Relaxed structures from a DFT study of As on Ga's site at the As core of the 30° Shockley partial in GaAs (F-43m)

They can include metastable forms and reference structures, such as a clean host or a free molecule. Learned potentials proposed many of the starting structures, and made any amorphous part.

The defect in the dipole's cell (As289Ga287), relaxed in r2SCAN:
576
Lattice="21.4436 -19.6645 0.9696 20.3312 19.6645 -0.8532 0 0 16.0337" pbc="T T T"
As 12.499 9.412 -0.358
Ga 28.724 10.226 -0.288
As 17.208 6.133 -0.173
Ga 26.46 6.937 -0.205
As 19.494 9.396 -0.161
As 26.428 9.388 -0.211
Ga 14.837 10.22 -0.229
Ga 21.81 10.208 -0.158
As 14.858 12.679 -0.207
Ga 24.118 13.478 -0.154
As 21.921 2.851 -0.061
Ga 17.287 3.682 -0.096
Ga 24.224 3.67 -0.093
As 24.155 6.122 -0.149
Ga 19.526 6.944 -0.145
As 21.808 12.663 -0.125
Ga 17.19 13.49 -0.133
As 17.252 15.944 -0.051
As 24.139 15.932 -0.081
Ga 19.582 16.778 -0.025
As 19.728 -0.416 0.081
Ga 15.222 0.41 0.083
Ga 22.03 0.399 0.055
As 17.563 -3.686 0.225
Ga 19.867 -2.867 0.188
Ga 26.861 -2.858 0.238
As 12.982 -0.474 0.184
Ga 12.994 -2.93 0.305
As 31.642 -3.587 0.394
Ga 10.728 -6.299 0.474
Ga 31.622 -6.068 0.493
As 10.756 -3.889 0.485
As 8.392 -7.005 0.594
Ga 6.102 -2.902 0.718
Ga 33.999 -2.808 0.858
As 6.142 -0.43 0.859
Ga 3.902 0.437 0.953
As 41.222 -0.424 1.089
Ga 38.932 0.411 1.152
As 4.207 2.881 1.173
Ga 6.571 3.671 1.189
As 34.159 -0.366 1.274
As 6.639 6.132 1.329
Ga 34.486 3.748 1.501
As 34.525 6.19 1.532
Ga 8.987 6.913 1.527
Ga 11.33 10.253 1.619
As 32.188 2.995 1.672
As 13.713 6.114 1.737
Ga 29.909 6.996 1.67
As 29.892 9.436 1.692
As 9.608 -0.6 1.794
As 11.663 2.731 1.811
As 27.624 6.134 1.79
Ga 16.03 6.95 1.815
As 16.01 9.405 1.789
As 22.966 9.391 1.843
Ga 18.334 10.217 1.841
Ga 25.275 10.204 1.803
As 25.267 12.655 1.832
As 18.452 2.858 1.938
As 25.385 2.855 1.915
Ga 13.881 3.658 1.925
Ga 20.76 3.671 1.934
Ga 27.681 3.678 1.851
As 20.688 6.124 1.869
Ga 22.999 6.938 1.856
As 18.344 12.672 1.873
Ga 20.663 13.489 1.89
As 30.042 -0.41 1.955
Ga 25.522 0.402 2.013
As 20.711 15.944 1.971
Ga 23.027 16.775 1.951
As 16.289 -0.419 2.141
As 23.222 -0.42 2.057
Ga 18.585 0.408 2.09
As 18.722 -16.79 2.201
Ga 21.031 -15.958 2.163
As 21.102 -13.503 2.24
Ga 23.421 -12.685 2.244
As 21.044 -3.685 2.199
Ga 16.413 -2.871 2.234
Ga 23.356 -2.87 2.196
Ga 11.838 0.347 2.167
Ga 16.496 -12.669 2.306
As 16.501 -10.219 2.334
As 23.446 -10.228 2.279
Ga 18.809 -9.405 2.287
Ga 25.77 -9.413 2.319
As 18.788 -6.953 2.278
As 25.765 -6.957 2.301
Ga 21.1 -6.138 2.258
As 14.122 -3.711 2.328
As 28.051 -3.679 2.285
Ga 30.372 -2.823 2.32
Ga 14.159 -6.162 2.36
Ga 28.091 -6.135 2.374
Ga 9.564 -2.994 2.418
Ga 32.168 0.654 2.374
As 30.453 -10.27 2.466
Ga 11.876 -9.439 2.466
As 11.862 -6.996 2.498
As 32.793 -6.936 2.533
Ga 7.239 -6.198 2.614
As 7.26 -3.754 2.667
Ga 7.504 0.423 2.737
Ga 35.136 -6.151 2.756
As 35.189 -3.693 2.84
Ga 37.545 -2.89 2.932
As 2.831 -0.425 2.963
Ga 0.547 0.42 3.025
As 37.787 -0.437 3.138
Ga 35.504 0.366 3.238
As 7.839 2.838 3.183
As 35.611 2.855 3.455
Ga 10.251 3.549 3.596
As 10.181 6.045 3.561
Ga 33.377 6.991 3.557
As 12.499 9.403 3.648
Ga 31.081 3.847 3.687
As 31.049 6.261 3.677
Ga 12.501 6.927 3.698
Ga 28.738 10.223 3.718
As 28.84 2.86 3.842
As 17.206 6.127 3.838
Ga 26.468 6.948 3.8
As 19.498 9.397 3.847
As 26.435 9.399 3.797
Ga 14.831 10.22 3.778
As 14.848 12.682 3.805
As 15.026 2.845 3.949
As 21.926 2.854 3.95
Ga 24.227 3.671 3.916
As 24.164 6.125 3.858
Ga 19.523 6.944 3.866
Ga 21.814 10.213 3.851
As 21.821 12.669 3.882
Ga 17.181 13.488 3.879
Ga 24.135 13.489 3.853
As 24.186 15.949 3.923
Ga 28.913 0.379 3.981
Ga 17.323 3.674 3.953
As 17.233 15.944 3.969
Ga 19.561 16.775 3.988
As 19.774 -0.418 4.084
As 26.628 -0.422 4.061
Ga 15.089 0.396 4.132
Ga 22.067 0.403 4.054
As 22.179 -16.783 4.157
Ga 17.571 -15.963 4.223
Ga 24.509 -15.955 4.158
As 24.585 -13.5 4.245
As 17.581 -3.691 4.234
As 24.53 -3.691 4.223
Ga 19.881 -2.869 4.197
As 17.635 -13.504 4.293
Ga 19.945 -12.682 4.253
Ga 26.921 -12.691 4.299
As 19.962 -10.225 4.287
As 26.951 -10.228 4.332
Ga 22.278 -9.409 4.28
As 22.263 -6.955 4.27
Ga 17.631 -6.142 4.286
Ga 24.584 -6.144 4.29
Ga 12.961 -2.918 4.342
Ga 26.848 -2.866 4.253
As 12.779 -0.484 4.273
As 13.048 -10.239 4.437
Ga 15.348 -9.412 4.352
Ga 29.286 -9.415 4.445
As 15.328 -6.965 4.35
As 29.299 -6.94 4.4
As 31.658 -3.586 4.398
Ga 10.672 -6.142 4.492
Ga 31.628 -6.068 4.498
As 10.643 -3.664 4.509
As 8.386 -6.994 4.603
Ga 6.175 -2.898 4.714
As 6.421 -0.433 4.805
Ga 34.038 -2.847 4.85
Ga 4.093 0.418 4.921
Ga 32.255 0.649 4.857
As 41.148 -0.425 5.116
Ga 38.861 0.414 5.193
As 4.263 2.875 5.165
Ga 6.622 3.676 5.192
As 34.377 -0.433 5.269
As 6.651 6.136 5.333
Ga 34.504 3.754 5.477
As 34.531 6.195 5.54
Ga 8.995 6.916 5.521
As 32.224 2.975 5.634
Ga 11.329 10.254 5.621
As 13.684 6.11 5.74
Ga 29.904 7.004 5.708
As 29.891 9.441 5.713
As 11.405 2.775 5.751
Ga 27.673 3.682 5.83
As 27.619 6.138 5.799
Ga 16.016 6.935 5.821
As 16.001 9.394 5.793
Ga 18.328 10.208 5.846
Ga 25.274 10.198 5.813
As 25.26 12.648 5.846
As 30.244 -0.352 5.948
As 25.378 2.855 5.927
Ga 13.74 3.646 5.862
As 20.691 6.124 5.877
Ga 23.001 6.937 5.862
As 22.965 9.388 5.851
As 18.344 12.664 5.877
Ga 20.665 13.486 5.893
Ga 23.034 16.781 5.941
As 18.479 2.854 5.969
Ga 20.779 3.673 5.956
As 20.718 15.942 5.967
As 16.322 -0.428 6.104
As 23.195 -0.422 6.086
Ga 18.611 0.404 6.07
Ga 25.485 0.402 6.053
As 18.71 -16.787 6.21
Ga 21.025 -15.955 6.169
As 21.099 -13.5 6.246
Ga 23.42 -12.676 6.248
As 21.04 -3.685 6.216
Ga 16.421 -2.879 6.235
Ga 23.351 -2.872 6.209
Ga 16.5 -12.664 6.312
As 16.5 -10.214 6.349
As 23.448 -10.22 6.284
Ga 18.808 -9.402 6.298
Ga 25.775 -9.408 6.324
As 18.785 -6.95 6.294
As 25.775 -6.949 6.306
Ga 21.097 -6.137 6.27
As 14.133 -3.726 6.324
As 28.076 -3.661 6.286
Ga 30.401 -2.785 6.317
Ga 11.643 0.377 6.309
Ga 11.877 -9.444 6.442
As 11.866 -7.003 6.442
Ga 14.167 -6.173 6.364
Ga 28.104 -6.123 6.375
As 30.455 -10.268 6.473
As 32.79 -6.935 6.543
Ga 7.23 -6.212 6.631
Ga 9.528 -3.008 6.632
As 7.228 -3.771 6.71
Ga 35.13 -6.148 6.775
As 35.173 -3.69 6.875
As 2.868 -0.416 6.894
Ga 7.355 0.437 6.935
Ga 37.524 -2.879 6.952
Ga 0.577 0.421 6.976
As 37.701 -0.42 7.192
As 7.76 2.859 7.244
As 9.52 -0.614 7.265
Ga 35.406 0.443 7.328
As 35.59 2.901 7.472
As 10.156 6.08 7.584
Ga 33.371 6.995 7.565
Ga 10.149 3.599 7.654
Ga 31.086 3.729 7.673
As 31.07 6.181 7.676
Ga 12.489 6.933 7.707
As 12.495 9.406 7.655
Ga 28.725 10.223 7.729
As 28.816 2.884 7.841
As 17.199 6.132 7.844
Ga 26.462 6.936 7.813
As 26.429 9.387 7.807
Ga 14.831 10.214 7.784
As 14.855 12.675 7.809
Ga 29.002 0.44 7.913
As 14.95 2.852 7.905
Ga 17.266 3.682 7.932
Ga 24.229 3.67 7.932
As 24.157 6.122 7.869
Ga 19.521 6.941 7.872
As 19.491 9.394 7.855
Ga 21.808 10.207 7.859
As 21.806 12.661 7.891
Ga 17.187 13.487 7.882
Ga 24.116 13.476 7.862
As 24.137 15.931 7.932
As 26.703 -0.41 8.036
As 21.928 2.85 7.972
As 17.249 15.942 7.965
Ga 19.579 16.776 7.988
As 22.19 -16.783 8.148
Ga 24.522 -15.955 8.143
As 19.733 -0.418 8.11
Ga 15.219 0.413 8.105
Ga 22.034 0.398 8.078
Ga 17.565 -15.958 8.231
As 24.584 -13.499 8.243
As 24.542 -3.683 8.227
Ga 19.87 -2.868 8.211
As 12.972 -0.453 8.206
As 17.634 -13.501 8.301
Ga 19.944 -12.679 8.259
Ga 26.918 -12.692 8.299
As 19.966 -10.224 8.294
As 26.949 -10.229 8.337
Ga 22.28 -9.405 8.286
As 22.271 -6.952 8.276
Ga 17.62 -6.139 8.301
Ga 24.591 -6.137 8.294
As 17.565 -3.686 8.254
Ga 12.989 -2.916 8.331
Ga 26.862 -2.858 8.251
As 13.028 -10.219 8.448
Ga 15.337 -9.411 8.366
Ga 29.283 -9.411 8.447
As 15.314 -6.96 8.372
As 29.294 -6.937 8.408
As 31.642 -3.587 8.409
Ga 10.731 -6.304 8.492
Ga 31.622 -6.068 8.507
As 10.758 -3.895 8.504
As 8.394 -7.008 8.61
Ga 6.099 -2.901 8.728
Ga 33.999 -2.808 8.874
As 6.134 -0.426 8.857
Ga 3.895 0.443 8.963
As 41.217 -0.426 9.099
Ga 38.929 0.41 9.165
As 4.202 2.887 9.186
Ga 6.563 3.695 9.225
As 34.16 -0.366 9.291
As 6.625 6.152 9.354
Ga 34.486 3.748 9.517
As 34.525 6.189 9.549
Ga 8.969 6.94 9.535
Ga 11.326 10.256 9.628
As 32.188 2.995 9.69
As 13.688 6.129 9.744
Ga 29.911 6.997 9.688
As 29.893 9.437 9.71
As 9.575 -0.62 9.79
As 11.409 2.815 9.762
As 27.626 6.135 9.808
Ga 16.018 6.945 9.83
As 16.001 9.401 9.804
Ga 25.273 10.2 9.819
As 25.263 12.651 9.848
As 25.393 2.854 9.936
Ga 13.732 3.674 9.864
Ga 27.687 3.678 9.87
As 20.684 6.122 9.885
Ga 22.997 6.935 9.873
As 22.963 9.388 9.86
Ga 18.328 10.212 9.857
As 18.339 12.668 9.889
Ga 20.659 13.485 9.906
As 30.043 -0.409 9.972
Ga 25.526 0.401 10.032
As 18.427 2.858 9.963
Ga 20.744 3.671 9.957
As 20.705 15.941 9.986
Ga 23.02 16.77 9.963
As 23.227 -0.422 10.077
Ga 11.754 0.401 10.134
Ga 18.576 0.409 10.111
As 18.712 -16.79 10.206
Ga 21.016 -15.955 10.158
As 21.098 -13.501 10.249
As 21.048 -3.687 10.218
Ga 23.36 -2.872 10.214
As 16.275 -0.409 10.168
Ga 16.497 -12.671 10.323
Ga 23.416 -12.678 10.25
As 23.444 -10.223 10.29
Ga 18.811 -9.406 10.304
Ga 25.767 -9.407 10.327
As 18.791 -6.954 10.297
As 25.765 -6.952 10.313
Ga 21.103 -6.139 10.275
As 28.052 -3.676 10.298
Ga 16.407 -2.863 10.257
Ga 30.374 -2.821 10.336
As 16.503 -10.222 10.353
Ga 14.153 -6.147 10.385
Ga 28.09 -6.131 10.383
As 14.11 -3.688 10.358
Ga 9.553 -3.009 10.433
Ga 32.17 0.655 10.391
As 30.445 -10.251 10.485
Ga 11.877 -9.438 10.485
As 11.861 -6.994 10.52
As 32.793 -6.933 10.549
Ga 7.235 -6.204 10.628
As 7.249 -3.761 10.678
Ga 7.476 0.413 10.747
Ga 35.135 -6.15 10.771
As 35.19 -3.693 10.856
Ga 37.546 -2.89 10.949
As 2.82 -0.429 10.969
Ga 0.536 0.417 11.034
As 37.789 -0.437 11.155
As 7.747 2.836 11.228
Ga 35.506 0.366 11.255
As 35.613 2.855 11.471
As 10.153 6.092 11.578
Ga 33.379 6.99 11.575
Ga 10.101 3.617 11.656
Ga 31.086 3.847 11.706
As 31.051 6.262 11.695
Ga 12.491 6.938 11.714
As 12.493 9.409 11.665
Ga 28.738 10.226 11.735
Ga 26.468 6.948 11.817
As 26.435 9.4 11.813
Ga 14.829 10.221 11.795
As 14.847 12.683 11.822
As 14.894 2.862 11.931
As 28.846 2.86 11.861
Ga 17.238 3.672 11.949
Ga 24.226 3.671 11.931
As 17.194 6.125 11.851
As 24.164 6.124 11.874
Ga 19.517 6.937 11.881
As 19.491 9.392 11.863
Ga 21.809 10.208 11.867
As 21.815 12.664 11.898
Ga 17.18 13.488 11.896
Ga 24.128 13.483 11.869
As 24.173 15.941 11.937
Ga 28.917 0.379 11.999
As 21.925 2.852 11.962
As 17.233 15.944 11.986
Ga 19.561 16.774 12.005
Ga 24.447 -15.946 12.138
As 19.772 -0.419 12.099
As 26.632 -0.423 12.079
Ga 15.047 0.417 12.143
Ga 22.066 0.401 12.07
As 22.138 -16.784 12.153
Ga 17.573 -15.965 12.237
As 17.58 -3.69 12.25
As 24.533 -3.692 12.24
Ga 19.882 -2.87 12.213
As 17.637 -13.507 12.308
As 24.566 -13.493 12.255
Ga 19.946 -12.684 12.267
Ga 26.895 -12.667 12.309
As 19.964 -10.228 12.303
As 26.94 -10.209 12.344
Ga 22.28 -9.411 12.296
As 22.266 -6.957 12.287
Ga 17.632 -6.142 12.303
Ga 24.586 -6.145 12.307
Ga 26.851 -2.867 12.27
As 12.708 -0.395 12.277
Ga 15.349 -9.413 12.368
As 15.329 -6.964 12.365
As 29.295 -6.922 12.414
As 31.66 -3.583 12.415
Ga 12.928 -2.858 12.352
As 13.05 -10.239 12.455
Ga 29.273 -9.39 12.454
Ga 10.671 -6.135 12.511
Ga 31.629 -6.065 12.513
As 10.63 -3.652 12.53
As 8.384 -6.99 12.62
Ga 6.16 -2.915 12.725
As 6.396 -0.456 12.808
Ga 34.04 -2.845 12.868
Ga 4.071 0.409 12.928
Ga 32.257 0.65 12.875
As 41.15 -0.426 13.134
As 4.142 2.871 13.149
Ga 6.445 3.693 13.149
Ga 38.862 0.413 13.211
As 34.381 -0.432 13.286
As 6.611 6.148 13.336
Ga 34.51 3.753 13.497
Ga 8.945 6.964 13.5
As 34.534 6.193 13.557
Ga 11.326 10.256 13.639
As 32.229 2.975 13.653
Ga 29.904 7.006 13.725
As 29.89 9.443 13.73
As 11.317 2.842 13.829
Ga 27.674 3.683 13.846
As 13.691 6.127 13.752
As 27.619 6.139 13.816
Ga 16.028 6.942 13.84
As 16.002 9.399 13.811
Ga 25.273 10.199 13.829
As 25.38 2.855 13.941
Ga 13.713 3.676 13.928
As 20.688 6.123 13.891
Ga 22.999 6.935 13.877
As 22.964 9.387 13.867
Ga 18.33 10.21 13.864
As 25.259 12.649 13.863
As 18.344 12.665 13.894
Ga 20.665 13.486 13.91
As 30.247 -0.352 13.967
As 18.451 2.856 13.952
Ga 20.76 3.671 13.954
As 20.717 15.942 13.985
Ga 23.032 16.779 13.961
As 16.305 -0.421 14.103
As 23.196 -0.424 14.101
Ga 18.598 0.406 14.076
Ga 25.486 0.401 14.069
As 18.706 -16.788 14.228
Ga 21.018 -15.956 14.187
As 21.042 -3.688 14.231
Ga 16.412 -2.873 14.243
Ga 23.353 -2.874 14.225
As 21.095 -13.501 14.265
Ga 16.503 -12.667 14.329
Ga 23.414 -12.676 14.267
As 23.446 -10.22 14.303
Ga 18.811 -9.405 14.315
Ga 25.771 -9.403 14.345
As 18.788 -6.953 14.309
As 25.774 -6.946 14.326
Ga 21.1 -6.14 14.287
As 14.121 -3.711 14.317
As 28.076 -3.659 14.306
Ga 30.402 -2.785 14.335
As 16.504 -10.218 14.363
Ga 14.162 -6.163 14.368
Ga 28.103 -6.12 14.396
Ga 11.599 0.41 14.38
As 30.437 -10.234 14.485
Ga 11.876 -9.441 14.459
As 11.864 -6.999 14.458
As 32.789 -6.933 14.561
Ga 7.23 -6.208 14.649
As 7.224 -3.767 14.726
Ga 9.52 -2.989 14.655
Ga 35.13 -6.147 14.792
As 35.174 -3.689 14.893
As 2.869 -0.419 14.918
Ga 7.304 0.424 14.932
Ga 37.525 -2.878 14.971
Ga 0.578 0.418 14.997
As 7.574 2.855 15.116
As 37.704 -0.419 15.212
As 9.492 -0.592 15.308
Ga 35.409 0.443 15.347
As 35.596 2.901 15.493
As 10.161 6.159 15.533
Ga 33.371 6.995 15.581
Ga 31.086 3.729 15.69
As 31.07 6.181 15.692
Ga 12.529 6.94 15.729
As 10.004 3.628 15.789
Ga 29.002 0.44 15.93
As 14.981 2.854 15.927
As 28.815 2.884 15.857
As 26.702 -0.41 16.054
As 22.175 -16.785 16.174
Ga 24.498 -15.956 16.174
As 24.542 -3.684 16.246
Ga 17.573 -15.959 16.256
As 17.636 -13.502 16.321
As 24.579 -13.501 16.264
Ga 19.946 -12.682 16.281
Ga 26.911 -12.691 16.322
As 19.967 -10.226 16.313
Ga 22.282 -9.408 16.308
As 22.271 -6.954 16.295
Ga 17.619 -6.14 16.312
Ga 24.591 -6.138 16.315
As 26.945 -10.228 16.358
Ga 15.337 -9.412 16.376
As 15.313 -6.96 16.374
As 29.292 -6.935 16.43
As 13.028 -10.219 16.463
Ga 29.277 -9.408 16.474
